Relaxed point defects in Ca5Al2Si2N8 (Pbcn)

Each is one defect in a periodic cell, named by the atoms that it adds and removes. Nearby atoms may have rearranged, and its site needn't be the most stable one. Unless it was free, the lattice is the bulk crystal's, which may come from another functional.

Ca in place of one N atom (Al16Ca41N63Si16, charge -1, atomic moments summing to 0.8 μB), relaxed in r2SCAN:
136
Lattice="9.2255 -6.1406 0 9.2255 6.1406 0 0 0 15.4479" pbc="T T T"
N 10.508 2.953 0.044
N 10.529 -3.14 0.097
N 3.305 -0.104 0.089
N 12.539 -0.088 0.058
Si 9.144 2.463 1.041
Ca 12.545 -3.852 1.148
Si 9.172 -3.635 1.105
Ca 1.283 -0.787 1.123
Si 4.666 -0.615 1.081
Si 13.897 -0.582 1.062
Ca 12.527 2.28 1.13
Ca 10.526 -0.777 1.174
N 8.801 -5.27 1.379
N 5.035 -2.243 1.362
N 14.276 -2.209 1.355
N 8.774 0.845 1.39
Ca 6.432 -4.134 1.54
Ca 16.628 -1.056 1.523
Ca 7.392 -1.07 1.626
Ca 6.417 1.994 1.574
N 9.017 3.507 2.414
N 9.085 -2.611 2.5
N 4.824 0.375 2.492
N 13.988 0.429 2.46
N 11.836 -3.93 3.521
N 2.112 -0.93 3.454
N 11.737 2.175 3.541
Al 10.533 3.539 3.537
N 11.304 -0.886 3.608
Al 3.284 0.505 3.624
Al 12.498 0.513 3.644
Al 10.59 -2.591 3.658
Ca 9.125 -5.297 3.839
Ca 4.688 -2.304 3.818
Ca 13.869 -2.213 3.832
Ca 9.246 0.811 3.884
N 6.675 -3.896 3.976
N 16.339 -0.883 4.015
Al 15.179 0.557 3.988
Al 7.867 3.566 3.97
Al 7.942 -2.568 4.083
Al 5.96 0.497 4.063
N 6.647 2.204 4.095
N 7.2 -0.871 4.182
N 9.369 3.403 5.119
N 9.471 -2.915 5.234
N 4.414 0.415 5.21
N 13.711 0.494 5.178
Ca 2.022 -1.246 5.771
Ca 11.909 -3.99 6.036
Ca 11.05 -1.066 6.139
Ca 12.037 1.993 6.137
N 4.225 -2.231 6.3
N 13.455 -2.12 6.309
N 9.701 0.845 6.333
Ca 16.9 -0.939 6.388
Ca 5.829 2.245 6.538
Si 9.038 -4.07 6.643
Ca 6.052 -3.841 6.557
Ca 7.946 -0.78 6.639
Si 4.546 -0.591 6.616
Si 13.8 -0.476 6.602
Si 9.273 2.468 6.588
N 5.876 -0.072 7.631
N 7.871 2.852 7.599
N 7.994 -2.997 7.707
N 15.146 -0.083 7.671
N 3.281 0.054 7.788
N 12.62 0.284 7.751
N 10.458 3.243 7.765
Ca 0.927 -0.23 7.885
N 10.725 -2.174 8.169
Ca 12.792 -1.944 8.825
Si 4.647 0.531 8.793
Si 13.97 0.677 8.81
Si 9.052 3.5 8.814
Si 9.187 -2.29 8.856
Ca 10.487 0.545 8.851
Ca 12.539 3.796 8.886
N 4.841 2.193 9.098
N 14.349 2.277 9.145
Ca 7.606 -5.025 9.224
Ca 11.321 -4.28 9.166
N 8.563 5.084 9.188
Ca 6.454 -1.985 9.335
N 8.549 -0.745 9.252
Ca 6.408 4.147 9.329
Ca 7.294 1.077 9.369
N 4.755 -0.437 10.226
N 14.005 -0.344 10.235
N 9.027 2.496 10.204
N 9.12 -3.329 10.301
N 11.297 0.83 11.334
Al 10.547 2.504 11.347
N 11.696 3.949 11.28
N 11.851 -2.255 11.427
Al 3.234 -0.516 11.387
Al 12.512 -0.536 11.423
N 2.099 0.932 11.448
Ca 9.281 5.375 11.513
Al 10.533 -3.524 11.564
Ca 9.113 -0.777 11.594
Ca 4.562 2.237 11.629
Ca 13.902 2.21 11.573
Al 7.884 -3.572 11.78
Al 5.909 -0.536 11.805
Al 15.206 -0.512 11.763
N 16.407 0.872 11.838
Al 7.868 2.531 11.787
N 6.659 3.916 11.821
N 6.663 -2.208 11.901
N 7.077 0.875 11.918
N 9.395 2.618 12.921
N 9.348 -3.533 13.031
N 4.4 -0.457 12.959
N 13.704 -0.434 12.953
Ca 11.039 1.038 13.824
Ca 11.995 4.096 13.814
Ca 12.04 -2.008 13.897
Ca 1.819 1.039 13.902
N 13.405 2.209 14.04
N 9.634 5.263 14.046
N 9.649 -0.857 14.062
N 4.187 2.194 14.094
Ca 17.154 0.792 14.248
Ca 5.907 -2.293 14.293
Si 13.785 0.584 14.343
Ca 7.896 0.759 14.293
Si 9.27 3.628 14.32
Ca 5.917 3.843 14.252
Si 9.277 -2.475 14.392
Si 4.543 0.558 14.362
N 7.909 3.116 15.317
N 7.923 -2.958 15.403
N 5.9 0.052 15.36
N 15.143 0.094 15.351

Ca in place of one N atom (Al16Ca41N63Si16, charge -3, atomic moments summing to 0.9 μB), loosely relaxed in r2SCAN:
136
Lattice="9.2255 -6.1406 0 9.2255 6.1406 0 0 0 15.4479" pbc="T T T"
N 10.508 2.955 0.04
N 10.534 -3.128 0.097
N 3.313 -0.1 0.086
N 12.542 -0.079 0.06
Si 9.145 2.467 1.038
Si 9.178 -3.636 1.103
Ca 1.291 -0.787 1.123
Si 4.671 -0.611 1.082
Si 13.899 -0.578 1.065
Ca 12.53 2.287 1.14
Ca 12.55 -3.856 1.154
Ca 10.532 -0.778 1.186
N 8.813 -5.271 1.367
N 5.043 -2.24 1.355
N 14.276 -2.206 1.351
N 8.782 0.846 1.385
Ca 6.439 -4.129 1.549
Ca 16.631 -1.045 1.538
Ca 7.394 -1.068 1.634
Ca 6.423 2.003 1.579
N 9.023 3.511 2.409
N 9.089 -2.615 2.497
N 4.824 0.382 2.488
N 13.985 0.433 2.462
N 2.166 -0.975 3.412
N 11.854 -3.916 3.493
N 11.734 2.157 3.537
Al 10.54 3.527 3.528
N 11.301 -0.889 3.607
Al 3.272 0.507 3.644
Al 10.592 -2.598 3.664
Al 12.5 0.504 3.654
Ca 4.677 -2.281 3.818
Ca 13.861 -2.22 3.841
Ca 9.141 -5.282 3.877
Ca 9.241 0.815 3.895
N 6.652 -3.876 3.965
N 16.338 -0.878 3.998
Al 15.184 0.561 4
Al 7.865 3.577 3.98
Al 7.939 -2.567 4.088
Al 5.968 0.505 4.055
N 6.65 2.21 4.078
N 7.213 -0.859 4.166
N 9.371 3.373 5.102
N 9.461 -2.924 5.231
N 4.442 0.415 5.198
N 13.709 0.481 5.185
Ca 2.006 -1.27 5.757
Ca 11.83 -4.025 6.067
Ca 11.046 -1.088 6.154
Ca 12.046 1.996 6.153
N 4.238 -2.224 6.297
N 13.443 -2.131 6.307
N 9.713 0.834 6.327
Ca 16.975 -0.858 6.402
Ca 5.82 2.254 6.531
Ca 6.066 -3.845 6.56
Ca 7.943 -0.774 6.64
Si 4.549 -0.581 6.612
Si 13.799 -0.493 6.611
Si 9.275 2.457 6.584
Si 9.007 -4.154 6.669
N 5.881 -0.066 7.636
N 7.868 2.822 7.591
N 7.964 -2.955 7.705
N 15.135 -0.094 7.682
Ca 0.939 -0.285 7.847
N 3.298 0.086 7.76
N 12.609 0.264 7.757
N 10.455 3.215 7.768
N 10.72 -2.217 8.16
Si 9.176 -2.289 8.844
Ca 12.764 -1.974 8.842
Si 4.647 0.544 8.789
Ca 10.483 0.575 8.846
Si 13.961 0.677 8.81
Si 9.039 3.488 8.802
Ca 12.515 3.843 8.88
N 4.856 2.197 9.12
N 14.319 2.284 9.142
Ca 7.627 -5.024 9.189
Ca 11.247 -4.364 9.163
N 8.524 5.056 9.168
Ca 6.446 -1.983 9.319
N 8.564 -0.73 9.257
Ca 6.387 4.146 9.309
Ca 7.291 1.08 9.36
N 4.752 -0.43 10.224
N 13.994 -0.336 10.242
N 9.032 2.493 10.207
N 9.117 -3.314 10.312
N 11.717 3.929 11.333
N 11.84 -2.23 11.449
Al 3.223 -0.514 11.376
Al 12.512 -0.526 11.434
N 11.297 0.833 11.353
Al 10.547 2.505 11.358
N 2.137 0.969 11.505
Ca 9.315 5.4 11.451
Al 10.539 -3.512 11.57
Ca 9.135 -0.781 11.584
Ca 4.542 2.235 11.626
Ca 13.87 2.224 11.563
Al 7.877 -3.575 11.776
Al 5.907 -0.535 11.797
Al 15.208 -0.51 11.759
N 16.417 0.863 11.849
Al 7.863 2.533 11.78
N 6.65 3.914 11.822
N 6.652 -2.212 11.899
N 7.083 0.869 11.916
N 9.38 2.61 12.926
N 9.339 -3.525 13.033
N 4.406 -0.453 12.959
N 13.712 -0.43 12.96
Ca 11.04 1.046 13.829
Ca 11.995 4.106 13.813
Ca 12.045 -2.006 13.901
Ca 1.819 1.041 13.912
N 13.412 2.215 14.047
N 9.635 5.262 14.034
N 9.65 -0.85 14.066
N 4.202 2.199 14.101
Ca 17.161 0.791 14.247
Ca 5.919 3.848 14.25
Ca 5.912 -2.293 14.295
Si 13.79 0.592 14.347
Ca 7.9 0.763 14.286
Si 9.269 3.632 14.315
Si 9.278 -2.468 14.392
Si 4.55 0.561 14.361
N 7.909 3.118 15.316
N 7.928 -2.952 15.406
N 5.909 0.051 15.357
N 15.145 0.098 15.355

Ca in place of one N atom (Al16Ca41N63Si16, charge +2, atomic moments summing to 0.4 μB), loosely relaxed in r2SCAN:
136
Lattice="9.2255 -6.1406 0 9.2255 6.1406 0 0 0 15.4479" pbc="T T T"
N 3.33 -0.218 0.052
N 12.442 -0.041 0.117
N 10.5 2.936 0.102
Ca 10.093 -1.401 0.6
Si 9.276 -3.899 1.035
Ca 12.724 2.568 0.996
Ca 12.481 -3.854 1.15
Ca 1.222 -0.729 1.132
Si 4.693 -0.562 1.099
Si 13.831 -0.598 1.093
Si 9.075 2.515 1.051
N 8.802 0.832 1.337
N 8.544 -5.395 1.419
N 5.184 -2.166 1.418
N 14.245 -2.228 1.371
Ca 6.513 -4.16 1.647
Ca 7.382 -1.065 1.635
Ca 16.517 -1.124 1.628
Ca 6.375 1.996 1.585
Ca 11.013 0.695 1.863
N 9.056 -2.744 2.442
N 4.765 0.433 2.504
N 14.016 0.382 2.529
N 9.012 3.457 2.492
N 11.804 2.186 3.519
N 11.79 -3.911 3.618
Al 10.578 -2.524 3.612
N 2.049 -0.875 3.56
N 11.325 -0.808 3.649
Al 10.563 3.571 3.627
Al 3.245 0.52 3.65
Al 12.631 0.527 3.813
Ca 9.198 -5.321 3.862
Ca 13.822 -2.286 3.851
Ca 4.662 -2.244 3.888
Al 7.906 -2.573 4.044
Ca 8.953 0.841 4.035
N 6.708 -3.956 4.134
N 7.135 -0.885 4.12
Al 5.91 0.503 4.072
Al 15.223 0.497 4.072
N 6.719 2.151 4.146
Al 7.889 3.578 4.077
N 16.372 -0.905 4.176
N 9.404 -2.642 5.205
N 4.406 0.387 5.231
N 9.425 3.434 5.205
N 13.738 0.468 5.293
Ca 12.02 -4.134 6.106
Ca 1.829 -1.068 6.089
Ca 11.045 -1.081 6.123
Ca 12.005 2.021 6.16
N 9.676 -5.305 6.309
N 4.205 -2.252 6.339
N 13.417 -2.223 6.326
N 9.624 0.83 6.374
Ca 5.924 -3.915 6.531
Si 9.294 -3.677 6.602
Ca 7.926 -0.841 6.573
Ca 17.152 -0.798 6.58
Si 4.554 -0.617 6.642
Ca 5.916 2.269 6.582
Si 9.28 2.474 6.643
Si 13.795 -0.605 6.66
N 7.93 -3.202 7.613
N 5.93 -0.123 7.624
N 7.926 2.989 7.638
N 15.145 -0.124 7.675
N 10.525 -3.012 7.786
N 12.546 0.075 7.802
N 10.524 3.137 7.797
N 3.345 0.015 7.852
Si 9.166 -2.537 8.79
Si 4.718 0.507 8.839
Si 13.901 0.555 8.824
Ca 1.316 0.735 8.843
Ca 10.525 0.76 8.816
Si 9.169 3.641 8.807
Ca 12.553 -2.349 8.864
Ca 12.529 3.805 8.88
Ca 6.422 -2.043 9.122
N 8.766 -0.91 9.086
N 5.07 2.142 9.136
N 14.278 2.184 9.145
N 8.806 5.265 9.122
Ca 7.407 1.04 9.311
Ca 16.618 1.013 9.305
Ca 6.438 4.099 9.334
N 9.048 -3.56 10.192
N 14.005 -0.462 10.224
N 9.052 2.625 10.21
N 4.936 -0.55 10.255
N 11.727 -2.229 11.23
Al 10.603 -3.668 11.336
Al 12.488 -0.576 11.344
N 2.161 0.805 11.277
N 11.337 0.861 11.27
N 11.791 3.894 11.302
Ca 9.349 -0.722 11.422
Al 3.367 -0.589 11.369
Al 10.563 2.526 11.356
Ca 13.665 2.09 11.565
Ca 4.664 2.164 11.579
Ca 9.273 5.298 11.562
Al 7.983 -3.711 11.759
Al 15.145 -0.55 11.793
N 7.172 0.885 11.829
N 16.298 0.877 11.831
Al 7.897 2.561 11.773
Al 6.103 -0.569 11.884
N 6.677 3.923 11.877
N 7.273 -2.078 12.475
N 9.492 -3.633 12.925
N 13.596 -0.442 12.944
N 9.418 2.628 12.933
N 4.532 -0.538 12.951
Si 8.676 -2.327 13.737
Ca 11.901 -2.092 13.692
N 9.615 -0.902 13.847
Ca 11.015 1.028 13.824
Ca 11.956 4.114 13.767
Ca 1.815 1.012 13.864
N 4.104 2.131 14.022
N 9.646 5.252 14.046
N 13.357 2.209 14.053
Ca 7.878 0.794 14.22
Si 4.546 0.521 14.345
Ca 17.11 0.712 14.297
Si 9.267 3.63 14.338
Ca 5.819 3.82 14.298
Ca 5.827 -2.319 14.414
Si 13.708 0.563 14.359
N 8.069 -2.929 15.281
N 7.887 3.14 15.326
N 5.912 0.122 15.38
N 15.049 0.075 15.357

Ca in place of one N atom (Al16Ca41N63Si16, charge +4, atomic moments summing to 0.4 μB), relaxed in r2SCAN:
136
Lattice="9.2255 -6.1406 0 9.2255 6.1406 0 0 0 15.4479" pbc="T T T"
N 3.303 -0.208 0.072
N 12.411 -0.155 0.132
N 10.504 2.926 0.095
Ca 10.084 -1.214 0.611
Si 9.077 2.503 1.034
Ca 12.719 2.596 0.97
Si 9.082 -3.712 1.064
Ca 1.258 -0.814 1.135
Si 4.681 -0.556 1.105
Si 13.828 -0.625 1.118
Ca 12.554 -3.899 1.212
N 8.704 -5.317 1.301
N 8.826 0.812 1.307
N 14.237 -2.253 1.402
N 5.184 -2.16 1.415
Ca 16.556 -1.106 1.603
Ca 6.403 2.002 1.607
Ca 6.407 -4.18 1.662
Ca 7.337 -1.026 1.672
Ca 11.039 0.794 1.913
N 9.067 -2.644 2.427
N 14.01 0.387 2.526
N 4.756 0.453 2.5
N 9.026 3.432 2.483
N 2.047 -0.885 3.548
N 11.757 -3.928 3.567
Al 10.585 -2.508 3.626
N 11.331 -0.803 3.605
N 11.831 2.197 3.568
Al 3.237 0.509 3.661
Al 10.566 3.562 3.654
Al 12.646 0.519 3.83
Ca 9.255 -5.324 3.879
Ca 13.859 -2.296 3.885
Ca 4.631 -2.245 3.912
N 6.721 -3.959 4.085
Al 7.892 -2.557 4.066
N 7.127 -0.875 4.123
N 16.408 -0.889 4.11
Al 5.9 0.512 4.084
Al 15.237 0.492 4.076
Ca 8.952 0.831 4.059
N 6.713 2.159 4.14
Al 7.894 3.576 4.069
N 9.409 -2.648 5.189
N 4.394 0.383 5.229
N 9.416 3.437 5.205
N 13.762 0.447 5.293
Ca 12.023 -4.145 6.124
Ca 1.831 -1.082 6.114
Ca 11.049 -1.085 6.142
Ca 12.018 2.011 6.175
N 9.685 -5.305 6.296
N 4.214 -2.255 6.345
N 13.417 -2.233 6.325
N 9.634 0.827 6.368
Ca 5.927 -3.921 6.541
Si 9.298 -3.679 6.6
Ca 7.929 -0.832 6.592
Ca 17.161 -0.802 6.58
Si 4.554 -0.618 6.647
Ca 5.919 2.263 6.599
Si 9.281 2.47 6.642
Si 13.804 -0.618 6.667
N 7.934 -3.205 7.609
N 5.928 -0.117 7.625
N 7.928 2.98 7.638
N 15.152 -0.133 7.678
N 10.524 -3.012 7.784
N 12.552 0.065 7.801
N 10.526 3.134 7.794
N 3.344 0.014 7.855
Si 9.165 -2.536 8.789
Si 4.716 0.509 8.842
Si 13.906 0.55 8.823
Ca 1.313 0.728 8.843
Ca 10.53 0.761 8.808
Si 9.168 3.638 8.801
Ca 12.553 -2.352 8.861
Ca 12.532 3.797 8.877
Ca 6.417 -2.04 9.11
N 8.765 -0.907 9.08
N 5.069 2.144 9.141
N 14.284 2.18 9.139
N 8.802 5.264 9.109
Ca 7.405 1.046 9.306
Ca 16.618 1.018 9.303
Ca 6.44 4.102 9.327
N 9.043 -3.548 10.204
N 14.012 -0.457 10.231
N 9.051 2.633 10.214
N 4.938 -0.547 10.263
N 11.732 -2.233 11.239
Al 10.601 -3.666 11.319
Al 12.491 -0.576 11.332
N 2.154 0.801 11.277
N 11.34 0.857 11.271
Al 10.565 2.522 11.344
N 11.802 3.882 11.308
Ca 9.336 -0.693 11.401
Al 3.364 -0.595 11.355
Ca 13.672 2.076 11.549
Ca 9.234 5.261 11.53
Ca 4.668 2.171 11.561
Al 7.985 -3.711 11.767
Al 15.143 -0.556 11.797
N 7.166 0.885 11.84
Al 7.897 2.556 11.771
Al 6.091 -0.56 11.885
N 16.295 0.881 11.854
N 6.684 3.923 11.895
N 7.29 -2.071 12.51
N 9.421 2.608 12.932
N 9.51 -3.633 12.955
N 4.514 -0.525 12.962
N 13.587 -0.471 12.954
Ca 11.863 -2.122 13.624
Si 8.688 -2.303 13.719
Ca 1.824 0.911 13.737
Ca 11.95 4.081 13.742
Ca 11.031 1.028 13.792
N 9.647 -0.905 13.855
N 9.635 5.234 14.038
N 4.024 2.138 14.065
N 13.354 2.172 14.095
Ca 7.867 0.794 14.21
Ca 17.108 0.689 14.263
Si 9.261 3.614 14.325
Ca 5.803 3.803 14.298
Ca 5.815 -2.304 14.407
Si 4.519 0.529 14.361
Si 13.701 0.518 14.373
N 8.094 -2.866 15.296
N 7.883 3.135 15.328
N 5.892 0.138 15.385
N 15.045 0.054 15.384

Ca in place of one N atom (Al16Ca41N63Si16, charge -2, atomic moments summing to 0.5 μB), relaxed in r2SCAN:
136
Lattice="9.2255 -6.1406 0 9.2255 6.1406 0 0 0 15.4479" pbc="T T T"
N 10.508 2.952 0.043
N 10.532 -3.136 0.099
N 3.308 -0.106 0.086
N 12.542 -0.085 0.061
Si 9.143 2.464 1.038
Si 9.175 -3.636 1.107
Ca 1.288 -0.788 1.124
Si 4.667 -0.612 1.085
Si 13.901 -0.579 1.064
Ca 12.53 2.286 1.138
Ca 12.549 -3.857 1.153
Ca 10.529 -0.778 1.18
N 8.807 -5.271 1.372
N 5.043 -2.241 1.361
N 14.28 -2.207 1.351
N 8.775 0.845 1.385
Ca 16.63 -1.05 1.536
Ca 6.439 -4.13 1.552
Ca 7.393 -1.07 1.633
Ca 6.418 1.998 1.579
N 9.012 3.507 2.41
N 9.083 -2.612 2.498
N 4.823 0.381 2.491
N 13.993 0.431 2.461
N 2.157 -0.976 3.412
N 11.842 -3.924 3.494
N 11.73 2.154 3.536
Al 10.537 3.524 3.521
N 11.308 -0.894 3.6
Al 3.271 0.501 3.635
Al 12.5 0.503 3.645
Al 10.588 -2.596 3.661
Ca 4.69 -2.29 3.822
Ca 13.859 -2.222 3.837
Ca 9.154 -5.29 3.866
Ca 9.253 0.805 3.887
N 6.67 -3.892 3.981
N 16.337 -0.885 4.019
Al 15.182 0.558 3.995
Al 7.866 3.566 3.977
Al 7.949 -2.572 4.096
Al 5.962 0.497 4.06
N 6.645 2.205 4.089
N 7.205 -0.871 4.17
N 9.374 3.385 5.107
N 9.47 -2.924 5.239
N 4.429 0.406 5.204
N 13.709 0.483 5.177
Ca 2.024 -1.269 5.746
Ca 11.864 -4.029 6.027
Ca 11.043 -1.087 6.142
Ca 12.042 1.989 6.138
N 4.237 -2.23 6.307
N 13.439 -2.127 6.308
N 9.706 0.835 6.325
Ca 16.938 -0.884 6.393
Ca 5.818 2.251 6.534
Ca 6.066 -3.838 6.569
Ca 7.939 -0.779 6.636
Si 4.548 -0.587 6.62
Si 13.795 -0.486 6.606
Si 9.272 2.457 6.581
Si 9.038 -4.132 6.69
N 5.876 -0.06 7.635
N 7.871 2.835 7.589
N 7.971 -2.954 7.709
N 15.139 -0.094 7.673
N 3.287 0.061 7.786
N 12.617 0.283 7.751
N 10.452 3.232 7.758
Ca 0.934 -0.255 7.852
N 10.712 -2.141 8.192
Ca 12.783 -1.957 8.832
Si 4.642 0.545 8.793
Ca 10.484 0.536 8.846
Si 13.969 0.676 8.81
Si 9.046 3.486 8.809
Si 9.166 -2.272 8.854
Ca 12.532 3.809 8.878
Ca 11.244 -4.294 9.136
N 4.857 2.202 9.106
N 14.333 2.28 9.146
Ca 7.639 -5.017 9.202
N 8.552 5.06 9.177
Ca 6.444 -1.978 9.327
N 8.54 -0.726 9.269
Ca 6.405 4.158 9.313
Ca 7.285 1.084 9.368
N 4.752 -0.425 10.229
N 14.003 -0.341 10.24
N 9.03 2.485 10.205
N 9.113 -3.297 10.318
N 11.304 0.836 11.344
Al 10.547 2.506 11.347
N 11.695 3.953 11.282
N 11.852 -2.243 11.448
Al 3.231 -0.508 11.384
Al 12.516 -0.53 11.429
N 2.109 0.949 11.464
Ca 9.29 5.398 11.479
Al 10.536 -3.513 11.565
Ca 9.111 -0.776 11.591
Ca 4.551 2.239 11.62
Ca 13.902 2.212 11.567
Al 7.881 -3.565 11.781
Al 5.906 -0.532 11.806
Al 15.21 -0.51 11.761
N 16.406 0.877 11.85
Al 7.869 2.532 11.786
N 6.661 3.918 11.824
N 6.654 -2.206 11.909
N 7.072 0.879 11.929
N 9.396 2.611 12.922
N 9.348 -3.533 13.035
N 4.397 -0.457 12.961
N 13.71 -0.433 12.959
Ca 11.042 1.038 13.826
Ca 11.994 4.098 13.807
Ca 12.043 -2.008 13.9
Ca 1.82 1.041 13.899
N 13.405 2.211 14.043
N 9.639 5.261 14.039
N 9.65 -0.856 14.067
N 4.192 2.195 14.097
Ca 17.16 0.789 14.246
Ca 5.919 3.844 14.249
Ca 5.908 -2.292 14.296
Si 13.789 0.588 14.346
Ca 7.896 0.759 14.292
Si 9.271 3.628 14.315
Si 9.278 -2.474 14.394
Si 4.545 0.558 14.362
N 7.909 3.118 15.313
N 7.925 -2.957 15.404
N 5.902 0.052 15.36
N 15.146 0.1 15.354

Ca in place of one N atom (Al16Ca41N63Si16, charge -4, atomic moments summing to 0.5 μB), relaxed in r2SCAN:
136
Lattice="9.2255 -6.1406 0 9.2255 6.1406 0 0 0 15.4479" pbc="T T T"
N 10.516 2.959 0.039
N 10.54 -3.12 0.095
N 3.312 -0.093 0.082
N 12.544 -0.078 0.061
Si 9.153 2.47 1.039
Si 9.184 -3.631 1.101
Ca 1.297 -0.788 1.128
Si 4.67 -0.606 1.075
Si 13.902 -0.575 1.069
Ca 12.537 2.29 1.143
Ca 12.558 -3.852 1.153
Ca 10.537 -0.774 1.189
N 8.823 -5.268 1.351
N 5.042 -2.235 1.35
N 14.278 -2.2 1.352
N 8.788 0.85 1.378
Ca 16.634 -1.042 1.546
Ca 6.446 -4.125 1.552
Ca 7.395 -1.065 1.632
Ca 6.426 2.011 1.572
N 9.028 3.511 2.413
N 9.092 -2.613 2.495
N 4.826 0.389 2.477
N 13.989 0.436 2.464
N 2.166 -0.97 3.416
N 11.858 -3.909 3.487
N 11.747 2.164 3.539
Al 10.547 3.529 3.53
N 11.306 -0.887 3.601
Al 3.277 0.514 3.644
Al 10.593 -2.595 3.665
Al 12.503 0.507 3.654
Ca 4.691 -2.272 3.818
Ca 13.872 -2.221 3.844
Ca 9.133 -5.285 3.872
Ca 9.24 0.815 3.888
N 6.653 -3.862 3.964
N 16.352 -0.867 3.997
Al 5.982 0.504 4.038
Al 15.197 0.57 3.997
Al 7.866 3.582 3.989
Al 7.954 -2.566 4.096
N 6.659 2.209 4.063
N 7.226 -0.859 4.154
N 9.381 3.37 5.107
N 9.473 -2.926 5.234
N 4.463 0.407 5.175
N 13.715 0.477 5.18
Ca 2.016 -1.254 5.761
Ca 11.829 -4.028 6.081
Ca 11.047 -1.091 6.145
Ca 12.051 1.999 6.155
N 4.239 -2.221 6.284
N 13.43 -2.132 6.312
N 9.719 0.825 6.32
Ca 16.969 -0.869 6.418
Ca 5.818 2.254 6.51
Ca 6.064 -3.845 6.555
Ca 7.95 -0.79 6.634
Si 4.563 -0.579 6.595
Si 13.793 -0.495 6.612
Si 9.274 2.443 6.582
Si 9.002 -4.189 6.69
N 5.891 -0.069 7.626
N 7.866 2.783 7.59
N 7.958 -2.974 7.716
N 15.127 -0.083 7.676
N 3.312 0.104 7.71
N 12.601 0.26 7.755
N 10.443 3.206 7.768
Ca 0.939 -0.286 7.921
N 10.712 -2.22 8.16
Si 9.173 -2.301 8.844
Si 4.643 0.541 8.769
Ca 10.481 0.576 8.847
Si 13.952 0.678 8.809
Si 9.022 3.467 8.804
Ca 12.749 -1.977 8.851
Ca 12.482 3.876 8.901
N 4.856 2.192 9.115
N 14.293 2.286 9.145
N 8.479 5.025 9.15
Ca 7.622 -5.042 9.207
Ca 11.233 -4.389 9.186
Ca 6.434 -1.993 9.314
N 8.567 -0.738 9.251
Ca 6.362 4.141 9.301
Ca 7.283 1.065 9.365
N 4.752 -0.43 10.208
N 13.995 -0.334 10.243
N 9.035 2.484 10.217
N 9.113 -3.298 10.327
Al 3.176 -0.511 11.319
Al 12.517 -0.522 11.435
N 11.289 0.821 11.355
Al 10.544 2.493 11.379
N 11.743 3.886 11.401
Ca 9.345 5.411 11.412
N 11.84 -2.218 11.45
Al 10.535 -3.493 11.587
Ca 9.123 -0.782 11.582
N 2.15 1.01 11.559
Ca 4.52 2.211 11.636
Ca 13.84 2.244 11.563
Al 7.872 -3.568 11.778
Al 5.89 -0.536 11.789
Al 15.212 -0.51 11.755
N 16.418 0.866 11.845
Al 7.854 2.53 11.781
N 6.632 3.902 11.82
N 6.638 -2.213 11.896
N 7.074 0.865 11.915
N 4.398 -0.437 12.946
N 9.367 2.591 12.934
N 9.325 -3.514 13.039
N 13.716 -0.425 12.961
Ca 11.047 1.048 13.837
Ca 12.01 4.12 13.807
Ca 12.048 -2.004 13.902
Ca 1.815 1.046 13.915
N 9.642 5.257 14.033
N 9.651 -0.845 14.066
N 4.213 2.209 14.116
N 13.422 2.215 14.061
Ca 17.168 0.781 14.237
Ca 5.928 3.854 14.249
Ca 5.915 -2.287 14.291
Ca 7.9 0.767 14.283
Si 9.273 3.628 14.312
Si 9.277 -2.463 14.396
Si 4.55 0.564 14.352
Si 13.797 0.591 14.35
N 7.915 3.124 15.322
N 7.929 -2.95 15.409
N 5.909 0.049 15.351
N 15.151 0.097 15.358
